Relaxed structures: P-4m2 Si3Ge(112) [diamond structure (110)] on Pna21 MgSiN2(010)

2 cells of Si3Ge(112) on 3 of MgSiN2(010), with [1-10] along [100]; the film is strained by −3.8% and −3.8% in the plane and +2.6% along its normal. The learned potential PET-MAD placed the film on the substrate, for up to three pairs of terminations. DFT then relaxed up to 6 Å on each side of the interface, with the rest of the substrate held and the rest of the film rigid, and the same atoms of each slab alone.

The interface (Ge24H8Mg36N72Si108), relaxed in r2SCAN+rVV10:
248
Lattice="0 5.2609 0 -14.9217 0 0 0 0 56" pbc="T T F"
N -12.028 2.103 6.624
N -7.054 2.103 6.624
N -2.08 2.103 6.624
Mg -10.006 2.171 6.781
Mg -5.032 2.171 6.781
Mg -0.058 2.171 6.781
N -14.2 0.272 7.02
N -9.226 0.272 7.02
N -4.252 0.272 7.02
Si -12.575 0.647 7.117
Si -7.601 0.647 7.117
Si -2.627 0.647 7.117
N -11.72 4.99 8.247
N -6.746 4.99 8.247
N -1.772 4.99 8.247
Mg -12.447 3.116 8.358
Mg -7.473 3.116 8.358
Mg -2.499 3.116 8.358
Si -9.989 4.886 8.419
Si -5.016 4.886 8.419
Si -0.042 4.886 8.419
N -14.544 3.203 8.601
N -9.571 3.203 8.601
N -4.597 3.203 8.601
N -14.539 0.575 9.84
N -9.565 0.575 9.84
N -4.591 0.575 9.84
Si -10.015 2.266 10.018
Si -5.042 2.266 10.018
Si -0.068 2.266 10.018
Mg -12.431 0.452 10.082
Mg -7.457 0.452 10.082
Mg -2.483 0.452 10.082
N -11.742 2.385 10.211
N -6.768 2.385 10.211
N -1.794 2.385 10.211
N -14.225 2.888 11.445
N -9.251 2.888 11.445
N -4.277 2.888 11.445
Si -12.499 3 11.64
Si -7.525 3 11.64
Si -2.551 3 11.64
Mg -9.95 4.82 11.623
Mg -4.976 4.82 11.623
Mg -0.003 4.82 11.623
N -12.052 4.688 11.832
N -7.078 4.688 11.832
N -2.104 4.688 11.832
N -12.052 2.057 13.052
N -7.078 2.057 13.052
N -2.104 2.057 13.052
Si -12.499 0.37 13.245
Si -7.525 0.37 13.245
Si -2.551 0.37 13.245
Mg -9.95 2.189 13.262
Mg -4.976 2.189 13.262
Mg -0.003 2.189 13.262
N -14.228 0.257 13.438
N -9.254 0.257 13.438
N -4.28 0.257 13.438
N -11.741 5.004 14.67
N -6.767 5.004 14.67
N -1.793 5.004 14.67
Mg -12.437 3.072 14.846
Mg -7.463 3.072 14.846
Mg -2.489 3.072 14.846
Si -10.012 4.891 14.862
Si -5.038 4.891 14.862
Si -0.065 4.891 14.862
N -14.539 3.204 15.055
N -9.565 3.204 15.055
N -4.591 3.204 15.055
N -14.539 0.573 16.275
N -9.565 0.573 16.275
N -4.591 0.573 16.275
Mg -12.437 0.441 16.485
Mg -7.463 0.441 16.485
Mg -2.489 0.441 16.485
Si -10.012 2.261 16.468
Si -5.038 2.261 16.468
Si -0.065 2.261 16.468
N -11.741 2.373 16.66
N -6.767 2.373 16.66
N -1.793 2.373 16.66
N -14.228 2.888 17.893
N -9.254 2.888 17.893
N -4.28 2.888 17.893
Si -12.499 3 18.085
Si -7.525 3 18.085
Si -2.551 3 18.085
Mg -9.95 4.82 18.068
Mg -4.976 4.82 18.068
Mg -0.003 4.82 18.068
N -12.052 4.688 18.278
N -7.078 4.688 18.278
N -2.104 4.688 18.278
N -12.052 2.057 19.498
N -7.078 2.057 19.498
N -2.104 2.057 19.498
Si -12.493 0.363 19.713
Si -7.532 0.362 19.687
Si -2.554 0.387 19.68
Mg -9.957 2.171 19.743
Mg -4.974 2.18 19.678
Mg -0.009 2.195 19.675
N -4.281 0.266 19.842
N -9.261 0.209 19.916
N -14.221 0.289 19.869
N -6.759 4.978 21.081
N -1.81 5.081 21.13
Si -5.031 4.876 21.243
N -11.744 4.991 21.179
Mg -7.468 3.072 21.272
Mg -2.447 3.137 21.266
Si -0.072 4.947 21.289
Mg -12.453 3.031 21.389
N -14.591 3.244 21.383
N -4.57 3.201 21.418
Si -10.011 4.843 21.36
N -9.541 3.153 21.648
N -4.629 0.569 22.641
N -9.458 0.485 22.747
N -14.577 0.653 22.707
Si -5.007 2.259 22.819
Mg -7.37 0.435 22.891
Mg -2.551 0.601 22.918
Si -0.033 2.367 22.86
Si -9.943 2.115 23.03
N -6.73 2.373 23.037
Mg -12.482 0.385 23.118
N -1.759 2.538 23.134
N -11.635 2.282 23.282
N -14.08 3.223 24.018
N -4.279 2.889 24.209
Mg -4.941 4.805 24.432
Mg -0.266 4.813 24.444
Si -2.629 3.136 24.518
Mg -9.593 4.584 24.465
N -9.027 2.552 24.597
Si -7.231 2.907 24.583
Si -12.497 3.111 24.572
N -7.154 4.64 24.709
N -11.649 4.62 24.832
N -2.565 4.881 24.783
Si -9.313 1.561 26.145
Si -3.203 0.442 26.245
Ge -5.633 1.749 26.203
Si -7.38 0.194 26.304
Si -11.336 0.295 26.284
Si -1.69 2.122 26.47
Si -14.79 0.689 26.559
Ge -12.865 1.968 26.585
Si -9.261 2.837 28.214
Si -5.477 2.956 28.276
Si -7.41 4.212 28.268
Ge -10.987 4.421 28.337
Ge -3.691 4.491 28.276
Si -14.817 4.587 28.43
Si -12.958 3.205 28.52
Si -1.754 3.227 28.455
Si -7.344 0.326 30.241
Si -11.079 0.419 30.343
Si -3.672 0.438 30.329
Ge -9.195 1.748 30.33
Si -5.522 1.764 30.304
Ge -1.786 1.819 30.346
Si -14.802 0.487 30.398
Si -12.93 1.799 30.359
Si -12.924 3.034 32.302
Si -5.463 3.034 32.302
Si -9.246 3.065 32.332
Si -1.786 3.065 32.332
Ge -14.806 4.413 32.325
Si -11.093 4.423 32.309
Ge -7.345 4.413 32.325
Si -3.633 4.423 32.309
Si -14.851 0.435 34.321
Si -11.067 0.404 34.291
Si -7.39 0.435 34.321
Si -3.606 0.404 34.291
Ge -12.949 1.782 34.314
Si -9.237 1.793 34.298
Ge -5.488 1.782 34.314
Si -1.776 1.793 34.298
Si -9.211 3.034 36.28
Si -1.75 3.034 36.28
Si -12.994 3.065 36.31
Si -5.533 3.065 36.31
Si -14.841 4.423 36.287
Ge -11.092 4.413 36.303
Si -7.381 4.423 36.287
Ge -3.632 4.413 36.303
Si -14.815 0.404 38.269
Si -11.138 0.435 38.299
Si -7.354 0.404 38.269
Si -3.677 0.435 38.299
Si -12.985 1.793 38.276
Ge -9.236 1.782 38.292
Si -5.524 1.793 38.276
Ge -1.775 1.782 38.292
Si -12.959 3.034 40.258
Si -5.498 3.034 40.258
Si -9.281 3.065 40.288
Si -1.82 3.065 40.288
Ge -14.84 4.413 40.281
Si -11.128 4.423 40.265
Ge -7.38 4.413 40.281
Si -3.667 4.423 40.265
Si -11.102 0.404 42.247
Si -3.641 0.404 42.247
Si -14.886 0.435 42.277
Si -7.425 0.435 42.277
Ge -12.984 1.782 42.27
Si -9.272 1.793 42.254
Ge -5.523 1.782 42.27
Si -1.811 1.793 42.254
Si -9.232 3.045 44.223
Si -1.771 3.045 44.223
Si -14.86 4.427 44.237
Si -7.399 4.427 44.237
Si -13.017 3.061 44.264
Si -5.556 3.061 44.264
Ge -11.117 4.412 44.252
Ge -3.657 4.412 44.252
Si -14.832 0.408 46.213
Si -11.145 0.431 46.243
Si -7.371 0.408 46.213
Si -3.684 0.431 46.243
Si -12.995 1.794 46.217
Ge -9.25 1.802 46.238
Si -5.534 1.794 46.217
Ge -1.789 1.802 46.238
Si -12.964 3.027 48.196
Si -5.503 3.027 48.196
Si -9.28 3.082 48.232
Si -1.82 3.082 48.232
Ge -14.835 4.417 48.222
Si -11.139 4.427 48.2
Ge -7.375 4.417 48.222
Si -3.679 4.427 48.2
H -14.805 0.135 49.404
H -11.17 0.086 49.375
H -7.344 0.135 49.404
H -3.71 0.086 49.375
H -12.952 2.091 49.359
H -9.281 2.128 49.38
H -5.492 2.091 49.359
H -1.82 2.128 49.38

The strained slab of P-4m2 Si3Ge(112) [diamond structure (110)] alone (Ge24H8Si72), relaxed in r2SCAN+rVV10:
104
Lattice="0 5.2609 0 -14.9217 0 0 0 0 38.4" pbc="T T F"
Ge -12.99 2.089 7.399
Ge -5.529 2.09 7.399
Si -9.216 2.004 7.631
Si -1.755 2.004 7.631
Si -14.791 0.899 8.4
Si -11.143 0.949 8.362
Si -7.329 0.899 8.4
Si -3.682 0.949 8.361
Si -12.99 2.92 9.769
Si -5.529 2.921 9.769
Si -9.213 3.037 9.752
Si -1.753 3.038 9.751
Si -14.797 4.4 9.91
Ge -11.131 4.416 9.884
Si -7.336 4.4 9.91
Ge -3.67 4.416 9.884
Si -12.965 1.772 11.835
Ge -9.234 1.808 11.82
Si -5.505 1.772 11.835
Ge -1.773 1.809 11.82
Si -14.814 0.397 11.875
Si -11.116 0.403 11.9
Si -7.353 0.397 11.875
Si -3.655 0.403 11.9
Si -12.935 3.005 13.838
Si -5.474 3.005 13.838
Si -11.105 4.394 13.845
Si -3.644 4.394 13.845
Si -9.258 3.036 13.868
Si -1.797 3.036 13.868
Ge -14.817 4.384 13.861
Ge -7.356 4.384 13.861
Si -11.079 0.375 15.827
Si -3.618 0.375 15.827
Si -9.249 1.764 15.834
Si -1.788 1.764 15.834
Si -14.862 0.405 15.857
Si -7.402 0.405 15.857
Ge -12.961 1.753 15.851
Ge -5.5 1.753 15.851
Si -13.006 3.036 17.846
Si -9.222 3.005 17.816
Si -5.545 3.036 17.846
Si -1.761 3.005 17.816
Si -14.853 4.394 17.823
Ge -11.104 4.384 17.84
Si -7.392 4.394 17.823
Ge -3.643 4.384 17.84
Si -14.827 0.375 19.805
Si -11.149 0.405 19.835
Si -7.366 0.375 19.805
Si -3.689 0.405 19.835
Si -12.996 1.764 19.812
Ge -9.248 1.753 19.829
Si -5.536 1.764 19.812
Ge -1.787 1.753 19.829
Si -12.97 3.005 21.794
Si -9.293 3.036 21.824
Si -5.509 3.005 21.794
Si -1.832 3.036 21.824
Ge -14.852 4.384 21.818
Si -11.14 4.394 21.801
Ge -7.391 4.384 21.818
Si -3.679 4.394 21.801
Si -14.897 0.405 23.813
Si -11.114 0.375 23.783
Si -7.436 0.405 23.813
Si -3.653 0.375 23.783
Ge -12.996 1.753 23.807
Si -9.284 1.764 23.79
Ge -5.535 1.753 23.807
Si -1.823 1.764 23.79
Si -13.028 3.031 25.8
Si -9.243 3.016 25.759
Si -5.568 3.031 25.8
Si -1.783 3.016 25.759
Si -14.872 4.397 25.773
Ge -11.129 4.383 25.789
Si -7.411 4.397 25.773
Ge -3.668 4.383 25.789
Si -14.844 0.379 27.749
Si -7.383 0.379 27.749
Si -11.157 0.402 27.779
Si -3.696 0.402 27.779
Si -13.006 1.764 27.753
Ge -9.262 1.773 27.774
Si -5.545 1.764 27.753
Ge -1.801 1.773 27.774
Si -12.976 2.998 29.733
Si -5.515 2.998 29.733
Si -11.151 4.397 29.736
Si -3.69 4.397 29.736
Si -9.292 3.053 29.768
Si -1.831 3.053 29.768
Ge -14.847 4.388 29.759
Ge -7.386 4.388 29.759
H -14.816 0.106 30.941
H -11.182 0.057 30.911
H -7.356 0.106 30.941
H -3.721 0.057 30.911
H -12.964 2.062 30.895
H -9.293 2.099 30.916
H -5.503 2.062 30.895
H -1.832 2.099 30.916

The interface (Ge24H8Mg36N72Si108), relaxed in r2SCAN+rVV10:
248
Lattice="0 5.2609 0 -14.9217 0 0 0 0 56" pbc="T T F"
N -14.253 2.891 6.625
N -9.279 2.891 6.625
N -4.306 2.891 6.625
Mg -9.999 4.757 6.78
Mg -5.025 4.757 6.78
Mg -0.051 4.757 6.78
N -12.012 4.677 7.046
N -7.038 4.677 7.046
N -2.064 4.677 7.046
Si -12.716 3.144 7.104
Si -7.742 3.144 7.104
Si -2.768 3.144 7.104
N -12.038 2.048 8.229
N -7.064 2.048 8.229
N -2.09 2.048 8.229
Si -12.505 0.367 8.414
Si -7.532 0.367 8.414
Si -2.558 0.367 8.414
Mg -9.982 2.175 8.397
Mg -5.009 2.175 8.397
Mg -0.035 2.175 8.397
N -14.232 0.256 8.599
N -9.258 0.256 8.599
N -4.284 0.256 8.599
N -11.746 5.019 9.852
N -6.772 5.019 9.852
N -1.798 5.019 9.852
Si -10.015 4.893 10.032
Si -5.041 4.893 10.032
Si -0.067 4.893 10.032
Mg -12.438 3.079 10.051
Mg -7.464 3.079 10.051
Mg -2.49 3.079 10.051
N -14.549 3.203 10.226
N -9.575 3.203 10.226
N -4.601 3.203 10.226
N -14.541 0.576 11.445
N -9.567 0.576 11.445
N -4.593 0.576 11.445
Si -10.012 2.261 11.643
Si -5.038 2.261 11.643
Si -0.065 2.261 11.643
Mg -12.437 0.441 11.659
Mg -7.463 0.441 11.659
Mg -2.489 0.441 11.659
N -11.741 2.373 11.835
N -6.767 2.373 11.835
N -1.793 2.373 11.835
N -14.228 2.888 13.067
N -9.254 2.888 13.067
N -4.28 2.888 13.067
Mg -9.95 4.82 13.243
Mg -4.976 4.82 13.243
Mg -0.003 4.82 13.243
Si -12.499 3 13.26
Si -7.525 3 13.26
Si -2.551 3 13.26
N -12.052 4.688 13.453
N -7.078 4.688 13.453
N -2.104 4.688 13.453
N -12.052 2.057 14.673
N -7.078 2.057 14.673
N -2.104 2.057 14.673
Si -12.499 0.37 14.865
Si -7.525 0.37 14.865
Si -2.551 0.37 14.865
Mg -9.95 2.189 14.882
Mg -4.976 2.189 14.882
Mg -0.003 2.189 14.882
N -14.228 0.257 15.058
N -9.254 0.257 15.058
N -4.28 0.257 15.058
N -11.741 5.004 16.29
N -6.767 5.004 16.29
N -1.793 5.004 16.29
Mg -12.437 3.072 16.466
Mg -7.463 3.072 16.466
Mg -2.489 3.072 16.466
Si -10.012 4.891 16.483
Si -5.038 4.891 16.483
Si -0.065 4.891 16.483
N -14.539 3.204 16.675
N -9.565 3.204 16.675
N -4.591 3.204 16.675
N -14.539 0.573 17.895
N -9.565 0.573 17.895
N -4.591 0.573 17.895
Mg -12.437 0.441 18.105
Mg -7.463 0.441 18.105
Mg -2.489 0.441 18.105
Si -10.012 2.261 18.088
Si -5.038 2.261 18.088
Si -0.065 2.261 18.088
N -11.741 2.373 18.28
N -6.767 2.373 18.28
N -1.793 2.373 18.28
N -14.228 2.888 19.513
N -9.254 2.888 19.513
N -4.28 2.888 19.513
Si -12.497 3.005 19.692
Si -7.524 3.012 19.72
Si -2.554 2.99 19.71
Mg -9.96 4.82 19.675
Mg -4.969 4.817 19.697
Mg -0.001 4.808 19.686
N -12.077 4.695 19.872
N -7.05 4.698 19.912
N -2.105 4.678 19.91
N -2.105 2.039 21.12
N -12.048 2.06 21.088
N -7.091 2.093 21.163
Si -12.506 0.383 21.282
Si -7.515 0.387 21.322
Si -2.549 0.355 21.324
Mg -0.021 2.142 21.288
Mg -4.991 2.174 21.327
N -9.242 0.264 21.437
Mg -9.908 2.222 21.38
N -14.237 0.236 21.53
N -4.272 0.245 21.535
N -11.771 5.007 22.672
Mg -12.471 3.106 22.816
N -1.78 4.994 22.754
N -6.736 5.057 22.785
Si -0.07 4.797 22.916
Si -10.042 5.001 22.885
Mg -2.416 3.04 22.951
Mg -7.494 3.155 23.047
Si -5.011 4.844 22.953
N -14.569 3.109 23.07
N -4.52 3.151 23.102
N -9.593 3.351 23.162
N -9.668 0.824 24.124
N -14.568 0.394 24.44
N -4.441 0.466 24.406
Mg -12.318 0.459 24.501
Mg -7.654 0.645 24.522
Si -4.908 2.196 24.525
Si -10.193 2.387 24.511
Mg -2.357 0.468 24.604
Si -14.854 2.186 24.556
N -11.962 2.452 24.646
N -1.656 2.345 24.817
N -6.601 2.394 24.827
Si -13.098 2.957 25.948
Si -1.97 3.489 26.114
Ge -4.33 4.449 26.139
Si -14.82 4.765 26.112
Si -6.41 3.231 26.366
Si -9.682 3.242 26.611
Ge -11.471 4.725 26.657
Si -8.005 4.775 26.675
Si -0.189 0.785 28.133
Si -4.009 0.663 28.186
Si -13.298 2.175 28.233
Ge -2.134 2.164 28.173
Si -5.864 2.028 28.315
Ge -9.631 1.977 28.544
Si -11.576 0.707 28.581
Si -7.712 0.683 28.578
Ge -0.304 4.785 30.237
Si -13.382 3.341 30.284
Si -5.79 3.313 30.296
Si -2.152 3.335 30.292
Si -3.976 4.742 30.265
Si -9.651 3.369 30.413
Si -11.533 4.664 30.447
Ge -7.702 4.626 30.466
Si -11.443 0.701 32.312
Si -7.766 0.731 32.342
Si -3.982 0.701 32.312
Si -0.305 0.731 32.342
Ge -13.325 2.079 32.336
Si -9.613 2.09 32.32
Ge -5.864 2.079 32.336
Si -2.152 2.09 32.32
Si -9.586 3.331 34.301
Si -2.125 3.331 34.301
Si -13.37 3.362 34.331
Si -5.909 3.362 34.331
Ge -11.468 4.71 34.325
Si -7.756 4.72 34.309
Ge -4.007 4.71 34.325
Si -0.295 4.72 34.309
Si -11.513 0.731 36.32
Si -7.73 0.701 36.29
Si -4.053 0.731 36.32
Si -0.269 0.701 36.29
Si -13.361 2.09 36.298
Ge -9.612 2.079 36.314
Si -5.9 2.09 36.298
Ge -2.151 2.079 36.314
Si -13.334 3.331 38.28
Si -5.873 3.331 38.28
Si -9.657 3.362 38.309
Si -2.196 3.362 38.309
Si -11.504 4.72 38.287
Ge -7.755 4.71 38.303
Si -4.043 4.72 38.287
Ge -0.294 4.71 38.303
Si -11.478 0.701 40.269
Si -7.801 0.731 40.298
Si -4.017 0.701 40.269
Si -0.34 0.731 40.298
Ge -13.36 2.079 40.292
Si -9.648 2.09 40.276
Ge -5.899 2.079 40.292
Si -2.187 2.09 40.276
Si -9.621 3.331 42.258
Si -2.16 3.331 42.258
Si -13.405 3.362 42.287
Si -5.944 3.362 42.287
Ge -11.503 4.71 42.281
Si -7.791 4.72 42.265
Ge -4.042 4.71 42.281
Si -0.33 4.72 42.265
Si -7.751 0.712 44.233
Si -0.29 0.712 44.233
Si -13.379 2.093 44.247
Si -5.918 2.093 44.247
Si -11.536 0.727 44.275
Si -4.075 0.727 44.275
Ge -9.637 2.078 44.263
Ge -2.176 2.078 44.263
Si -13.351 3.335 46.223
Si -5.89 3.335 46.223
Si -11.514 4.721 46.228
Ge -7.769 4.729 46.248
Si -4.053 4.721 46.228
Ge -0.308 4.729 46.248
Si -9.664 3.359 46.254
Si -2.203 3.359 46.254
Si -11.483 0.694 48.207
Si -7.8 0.748 48.242
Si -4.023 0.694 48.207
Si -0.339 0.748 48.242
Ge -13.355 2.083 48.233
Si -9.659 2.093 48.211
Ge -5.894 2.083 48.233
Si -2.198 2.093 48.211
H -9.69 3.013 49.386
H -2.229 3.013 49.386
H -13.324 3.062 49.415
H -5.863 3.062 49.415
H -11.472 5.018 49.369
H -4.011 5.018 49.369
H -7.8 5.055 49.391
H -0.339 5.055 49.391
